Relaxed structures from a DFT study of the aqueous equilibrium [Pt(H2O)4]²⁺ + C2H3O2⁻ ⇌ [Pt(C2H3O2)(H2O)3]⁺ + H2O; ligand, in any protonation state: acetate

They can include metastable forms and fragments. Learned potentials proposed many of the starting structures.

A dissolved species (2 C, 9 H, 5 O and 1 Pt atoms, charge +1, singlet), relaxed in B3LYP-D4 in a continuum of water:
17
pbc="F F F"
Pt -0.144 0.795 -0.872
O 0.365 -0.067 0.864
C 0.105 -1.287 1.214
C 0.55 -1.658 2.602
O -0.494 -2.108 0.489
H 1.417 -1.063 2.916
H 0.775 -2.732 2.652
H -0.284 -1.448 3.292
O -0.62 1.839 -2.596
O 0.707 2.513 -0.124
O -0.999 -0.878 -1.644
H -1.372 1.446 -3.075
H 1.19 2.353 0.709
H -0.872 -1.548 -0.873
H 0.12 1.857 -3.231
H -0.488 -1.211 -2.405
H 0.042 3.197 0.081

A dissolved species (2 C, 9 H, 5 O and 1 Pt atoms, charge +1, singlet), relaxed in B3LYP-D4 in a continuum of water:
17
pbc="F F F"
Pt -0.566 -0.26 -1.001
O 0.131 -0.202 0.877
C 1.012 0.629 1.337
C 1.325 0.484 2.801
O 1.563 1.516 0.651
H 0.762 1.259 3.347
H 2.396 0.662 2.972
H 1.031 -0.501 3.183
O -1.734 -1.844 -0.403
O 0.58 1.287 -1.65
O -1.364 -0.378 -2.908
H -1.314 -2.702 -0.599
H -1.904 -1.844 0.557
H 0.027 2.04 -1.926
H 1.073 1.558 -0.789
H -0.789 -0.878 -3.517
H -2.229 -0.827 -2.932

A dissolved species (2 C, 9 H, 5 O and 1 Pt atoms, charge +1, singlet), relaxed in B3LYP-D4 in a continuum of water:
17
pbc="F F F"
Pt 0.049 -0.698 0.934
O -0.085 -0.091 -0.971
C 0.256 1.073 -1.424
C 0.006 1.289 -2.892
O 0.739 1.983 -0.718
H -0.931 1.861 -2.996
H -0.1 0.338 -3.428
H 0.819 1.89 -3.323
O 0.127 -1.478 2.849
O 0.814 1.058 1.614
O -0.638 -2.511 0.243
H -0.638 -1.203 3.387
H 0.917 -1.186 3.34
H 0.193 1.496 2.223
H 0.843 1.616 0.748
H -1.118 -3.021 0.922
H -1.253 -2.417 -0.508

A dissolved species (2 C, 9 H, 5 O and 1 Pt atoms, charge +1, singlet), relaxed in B3LYP-D4 in a continuum of water:
17
pbc="F F F"
Pt -0.397 -0.068 -1.113
O 0.735 -0.048 0.54
C 0.319 -0.242 1.751
C 1.371 -0.095 2.817
O -0.864 -0.505 2.051
H 2.375 -0.288 2.419
H 1.335 0.945 3.184
H 1.15 -0.763 3.66
O 1.313 0.39 -2.161
O -1.49 -0.067 -2.871
O -2.102 -0.581 -0.132
H 2.121 0.081 -1.71
H 1.423 1.354 -2.267
H -1.699 0.837 -3.171
H -1.015 -0.489 -3.611
H -2.785 0.106 -0.234
H -1.789 -0.57 0.848

A dissolved species with 12 outer waters (2 C, 33 H, 17 O and 1 Pt atoms, charge +1, singlet), relaxed in B3LYP-D4 in a continuum of water:
53
pbc="F F F"
Pt 0.184 -0.404 0.859
O 1.104 -0.182 2.655
C 0.631 -0.488 3.823
C 1.57 -0.205 4.967
O -0.495 -0.987 4.012
H 2.448 -0.865 4.88
H 1.931 0.832 4.909
H 1.074 -0.381 5.929
O 1.827 0.473 -0.001
O -0.693 -0.59 -0.982
O -1.44 -1.336 1.654
H 2.575 0.629 0.664
H 1.636 1.332 -0.495
H -0.907 0.332 -1.348
H -0.109 -1.068 -1.656
H -2.295 -0.843 1.435
H -1.277 -1.268 2.645
O 1.33 2.54 -1.515
H 1.823 3.368 -1.413
H 1.598 2.147 -2.392
O -3.154 2.424 0.049
H -3.358 1.534 0.43
H -2.774 2.932 0.782
O 0.75 -1.915 -2.708
H 1.688 -1.775 -2.434
H 0.673 -1.494 -3.579
O 1.835 1.209 -3.8
H 2.212 0.366 -3.502
H 0.906 0.991 -4.061
O -3.324 -1.548 -1.402
H -3.62 -1.132 -2.226
H -2.376 -1.306 -1.323
O -1.299 1.792 -1.819
H -0.466 2.282 -1.639
H -1.971 2.099 -1.155
O -3.639 -0.129 0.909
H -4.44 -0.317 1.459
H -3.742 -0.631 0.064
O 3.194 -1.316 -1.605
H 2.732 -0.606 -1.101
H 3.795 -0.852 -2.209
O -5.801 -0.576 2.532
H -6.657 -0.445 2.094
H -5.836 -1.487 2.866
O 3.68 0.531 1.821
H 4.116 -0.31 1.535
H 2.987 0.252 2.451
O -0.832 0.817 -4.375
H -1.168 1.145 -3.511
H -1.107 -0.112 -4.413
O 4.65 -1.826 0.768
H 5.602 -1.877 0.592
H 4.228 -1.752 -0.118
